Relaxed structures: R-3m CuAlO2(01-12) on P63/mmc InGaO3(11-20)

4 cells of CuAlO2(01-12) on 1 of InGaO3(11-20), with [2-1-10] along [1-100]; the film is strained by +2.3% and +1.5% in the plane and −1.1% along its normal. The learned potential PET-MAD placed the film on the substrate, for up to three pairs of terminations. DFT then relaxed up to 6 Å on each side of the interface, with the rest of the substrate held and the rest of the film rigid, and the same atoms of each slab alone.

The interface (32 Al, 32 Cu, 22 Ga, 22 In and 130 O atoms), relaxed in r2SCAN+rVV10:
238
Lattice="5.753 0 0 0 12.0271 0 0 0 50.4" pbc="T T F"
O 4.141 1.071 7.31
O 3.847 4.84 7.261
O 1.613 7.084 7.31
O 1.907 10.853 7.265
O 0.245 3.335 7.368
O 5.511 9.346 7.367
Ga 4.187 2.96 7.542
In 0.028 5.654 7.466
Ga 1.568 8.974 7.542
In 5.726 11.667 7.466
In 2.872 0.064 8.886
O 0.965 1.006 8.906
In 2.881 6.08 8.884
O 4.788 7.021 8.905
O 2.98 2.9 9.011
Ga 1.085 2.981 8.997
O 2.774 8.911 9.01
Ga 4.669 8.995 8.996
O 1.109 4.961 9.171
O 4.646 10.973 9.17
O 0.05 2.939 10.631
O 3.876 4.973 10.626
O 5.703 8.95 10.631
O 1.877 10.986 10.626
In 5.741 0.053 10.677
O 3.823 1.057 10.681
Ga 3.882 3.018 10.692
In 0.012 6.068 10.676
O 1.93 7.071 10.681
Ga 1.872 9.032 10.692
In 2.877 0 12.314
O 0.959 1.052 12.314
Ga 0.959 3.007 12.314
O 2.877 3.007 12.314
O 0.959 4.962 12.314
In 2.877 6.014 12.314
O 4.794 7.065 12.314
O 2.877 9.02 12.314
Ga 4.794 9.02 12.314
O 4.794 10.976 12.314
In 0 0 13.974
O 3.835 1.052 13.974
O 0 3.007 13.974
Ga 3.835 3.007 13.974
O 3.835 4.962 13.974
In 0 6.014 13.974
O 1.918 7.065 13.974
O 0 9.02 13.974
Ga 1.918 9.02 13.974
O 1.918 10.976 13.974
In 2.877 0 15.635
O 0.959 1.052 15.635
Ga 0.959 3.007 15.635
O 2.877 3.007 15.635
O 0.959 4.962 15.635
In 2.877 6.014 15.635
O 4.794 7.065 15.635
O 2.877 9.02 15.635
Ga 4.794 9.02 15.635
O 4.794 10.976 15.635
In 0 0 17.296
O 3.835 1.052 17.296
O 0 3.007 17.296
Ga 3.835 3.007 17.296
O 3.835 4.962 17.296
In 0 6.014 17.296
O 1.918 7.065 17.296
O 0 9.02 17.296
Ga 1.918 9.02 17.296
O 1.918 10.976 17.296
In 2.877 0 18.957
O 0.959 1.052 18.957
Ga 0.959 3.007 18.957
O 2.877 3.007 18.957
O 0.959 4.962 18.957
In 2.877 6.014 18.957
O 4.794 7.065 18.957
O 2.877 9.02 18.957
Ga 4.794 9.02 18.957
O 4.794 10.976 18.957
In 5.736 0.009 20.601
O 3.852 1.07 20.552
Ga 3.878 3.024 20.594
O 3.853 4.971 20.641
In 0.017 6.022 20.601
O 1.901 7.084 20.553
Ga 1.875 9.037 20.594
O 1.9 10.984 20.641
O 0.055 3.018 20.65
O 5.698 9.031 20.65
O 1.169 5.03 22.168
O 4.585 11.044 22.168
In 2.821 0.18 22.31
O 2.961 2.725 22.279
Ga 1.064 3.014 22.298
In 2.932 6.194 22.311
O 2.792 8.738 22.279
Ga 4.689 9.028 22.298
O 0.854 1.042 22.368
O 4.899 7.055 22.368
O 3.813 4.889 23.736
O 1.94 10.903 23.736
Ga 4.112 3.059 23.81
In 0.043 5.668 23.848
Ga 1.641 9.073 23.81
In 5.71 11.681 23.848
O 0.211 3.369 23.899
O 5.543 9.382 23.899
O 4.131 1.289 24.405
O 1.622 7.303 24.405
O 0.006 5.802 25.963
O 5.748 11.816 25.963
O 2.945 5.789 26.169
O 2.81 11.803 26.169
Al 4.225 0.936 26.302
Al 1.53 6.95 26.302
Cu 0.024 3.963 26.478
Cu 2.889 3.991 26.462
Cu 2.865 10.005 26.462
Cu 5.731 9.976 26.478
Al 1.424 0.833 26.584
Al 4.331 6.846 26.584
O 0.001 2.112 26.818
O 2.813 2.16 26.821
O 0 8.125 26.817
O 2.942 8.174 26.821
O 4.301 0.627 28.261
O 1.453 6.64 28.261
O 1.404 0.609 28.377
O 4.35 6.623 28.377
Al 2.875 1.795 28.735
Al 5.719 1.795 28.729
Cu 1.439 4.819 28.737
Al 0.035 7.808 28.729
Al 2.88 7.809 28.735
Cu 4.315 10.832 28.737
Cu 4.332 4.799 28.801
Cu 1.423 10.813 28.8
O 1.429 2.991 29.193
O 4.304 2.981 29.196
O 1.451 8.995 29.196
O 4.325 9.005 29.193
O 2.876 1.399 30.579
O 5.742 1.4 30.581
O 0.012 7.414 30.581
O 2.879 7.412 30.579
Al 1.439 2.579 31.054
Al 4.316 2.579 31.054
Cu 0 5.585 31.054
Cu 2.877 5.585 31.054
Al 1.439 8.592 31.054
Al 4.316 8.592 31.054
Cu 0 11.599 31.054
Cu 2.877 11.599 31.054
O 0.002 3.76 31.557
O 2.878 3.76 31.557
O 0.002 9.773 31.557
O 2.878 9.773 31.557
O 1.438 2.096 32.883
O 4.315 2.096 32.883
O 1.438 8.11 32.883
O 4.315 8.11 32.883
Cu 1.439 0.27 33.385
Cu 4.315 0.27 33.385
Al 0.001 3.277 33.385
Al 2.877 3.277 33.385
Cu 1.439 6.284 33.385
Cu 4.315 6.284 33.385
Al 0.001 9.291 33.385
Al 2.877 9.291 33.385
O 1.44 4.458 33.888
O 4.317 4.458 33.888
O 1.44 10.472 33.888
O 4.317 10.472 33.888
O 0 2.795 35.214
O 2.877 2.795 35.214
O 0 8.808 35.214
O 2.877 8.808 35.214
Cu 0 0.969 35.715
Cu 2.877 0.969 35.715
Al 1.439 3.976 35.716
Al 4.316 3.976 35.716
Cu 0 6.982 35.715
Cu 2.877 6.982 35.715
Al 1.439 9.989 35.716
Al 4.316 9.989 35.716
O 0.002 5.156 36.218
O 2.878 5.156 36.218
O 0.002 11.17 36.218
O 2.878 11.17 36.218
O 1.438 3.493 37.545
O 4.315 3.493 37.545
O 1.438 9.507 37.545
O 4.315 9.507 37.545
Cu 1.439 1.667 38.046
Cu 4.315 1.667 38.046
Al 0.001 4.674 38.046
Al 2.877 4.674 38.046
Cu 1.439 7.681 38.046
Cu 4.315 7.681 38.046
Al 0.001 10.688 38.046
Al 2.877 10.688 38.046
O 1.44 5.852 38.526
O 4.316 5.852 38.526
O 1.44 11.865 38.526
O 4.316 11.865 38.526
O 2.876 4.269 39.91
O 5.752 4.269 39.91
O 2.876 10.283 39.91
O 5.752 10.283 39.91
Cu 0.001 2.455 40.344
Cu 2.877 2.455 40.344
Cu 0.001 8.468 40.344
Cu 2.877 8.468 40.344
Al 1.437 5.445 40.377
Al 4.314 5.445 40.377
Al 1.437 11.459 40.377
Al 4.314 11.459 40.377
O 0 0.628 40.774
O 2.877 0.628 40.774
O 0 6.641 40.774
O 2.877 6.641 40.774
O 1.437 5.122 42.309
O 4.314 5.122 42.309
O 1.437 11.136 42.309
O 4.314 11.136 42.309
Al 0 0.438 42.606
Al 2.877 0.438 42.606
Al 0 6.452 42.606
Al 2.877 6.452 42.606
Cu 1.439 3.256 42.683
Cu 4.315 3.256 42.683
Cu 1.439 9.27 42.683
Cu 4.315 9.27 42.683
O 1.439 1.437 43.121
O 4.316 1.437 43.121
O 1.439 7.45 43.121
O 4.316 7.45 43.121

The strained slab of R-3m CuAlO2(01-12) alone (32 Al, 32 Cu and 64 O atoms), relaxed in r2SCAN+rVV10:
128
Lattice="5.753 0 0 0 12.0271 0 0 0 30.24" pbc="T T F"
O 0.001 5.85 6.557
O 2.877 5.85 6.557
O 0.001 11.864 6.557
O 2.877 11.864 6.557
Cu 0.001 4.035 7.012
Cu 2.878 4.035 7.012
Cu 0.001 10.048 7.012
Cu 2.878 10.048 7.012
Al 1.439 0.83 7.075
Al 4.316 0.83 7.075
Al 1.439 6.844 7.075
Al 4.316 6.844 7.075
O 0.001 2.164 7.366
O 2.878 2.164 7.367
O 0.001 8.177 7.366
O 2.878 8.178 7.367
O 1.439 0.64 8.897
O 4.316 0.64 8.897
O 1.439 6.654 8.897
O 4.316 6.654 8.897
Al 0.001 1.839 9.293
Al 2.878 1.839 9.293
Cu 1.44 4.829 9.337
Cu 4.316 4.829 9.337
Al 0.001 7.852 9.293
Al 2.878 7.853 9.293
Cu 1.44 10.842 9.337
Cu 4.316 10.842 9.337
O 1.439 3.01 9.76
O 4.316 3.01 9.76
O 1.439 9.024 9.76
O 4.316 9.024 9.76
O 0.001 1.427 11.142
O 2.878 1.427 11.142
O 0.001 7.441 11.142
O 2.878 7.441 11.142
Al 1.44 2.604 11.623
Al 4.316 2.604 11.623
Cu 0.001 5.611 11.622
Cu 2.877 5.611 11.622
Al 1.44 8.618 11.623
Al 4.316 8.618 11.623
Cu 0.001 11.624 11.622
Cu 2.877 11.624 11.622
O 0.003 3.785 12.125
O 2.879 3.785 12.125
O 0.003 9.799 12.125
O 2.879 9.799 12.125
O 1.439 2.122 13.451
O 4.316 2.122 13.451
O 1.439 8.135 13.451
O 4.316 8.135 13.451
Cu 1.439 0.296 13.953
Cu 4.316 0.296 13.953
Al 0.001 3.303 13.953
Al 2.878 3.303 13.953
Cu 1.439 6.309 13.953
Cu 4.316 6.309 13.953
Al 0.001 9.316 13.953
Al 2.878 9.316 13.953
O 1.441 4.484 14.456
O 4.317 4.484 14.456
O 1.441 10.497 14.456
O 4.317 10.497 14.456
O 0.001 2.82 15.782
O 2.877 2.82 15.782
O 0.001 8.834 15.782
O 2.877 8.834 15.782
Cu 0.001 0.994 16.284
Cu 2.877 0.994 16.284
Al 1.44 4.001 16.284
Al 4.316 4.001 16.284
Cu 0.001 7.008 16.284
Cu 2.877 7.008 16.284
Al 1.44 10.015 16.284
Al 4.316 10.015 16.284
O 0.003 5.182 16.787
O 2.879 5.182 16.787
O 0.003 11.195 16.787
O 2.879 11.195 16.787
O 1.439 3.519 18.113
O 4.316 3.519 18.113
O 1.439 9.532 18.113
O 4.316 9.532 18.113
Cu 1.439 1.693 18.614
Cu 4.316 1.693 18.614
Al 0.001 4.699 18.615
Al 2.878 4.699 18.615
Cu 1.439 7.706 18.614
Cu 4.316 7.706 18.614
Al 0.001 10.713 18.615
Al 2.878 10.713 18.615
O 1.44 5.877 19.094
O 4.317 5.877 19.094
O 1.44 11.891 19.094
O 4.317 11.891 19.094
O 0 4.295 20.478
O 2.876 4.295 20.478
O 0 10.308 20.478
O 2.876 10.308 20.478
Cu 0.002 2.48 20.912
Cu 2.878 2.48 20.912
Al 1.438 5.471 20.946
Al 4.315 5.471 20.946
Cu 0.002 8.494 20.912
Cu 2.878 8.494 20.912
Al 1.438 11.484 20.946
Al 4.315 11.484 20.946
O 0.001 0.653 21.342
O 2.877 0.653 21.342
O 0.001 6.667 21.342
O 2.877 6.667 21.342
O 1.437 5.148 22.877
O 4.314 5.148 22.877
O 1.437 11.162 22.877
O 4.314 11.162 22.877
Al 0.001 0.463 23.174
Al 2.877 0.463 23.174
Al 0.001 6.477 23.174
Al 2.877 6.477 23.174
Cu 1.439 3.282 23.252
Cu 4.316 3.282 23.252
Cu 1.439 9.296 23.252
Cu 4.316 9.296 23.252
O 1.439 1.462 23.689
O 4.316 1.462 23.689
O 1.439 7.476 23.689
O 4.316 7.476 23.689
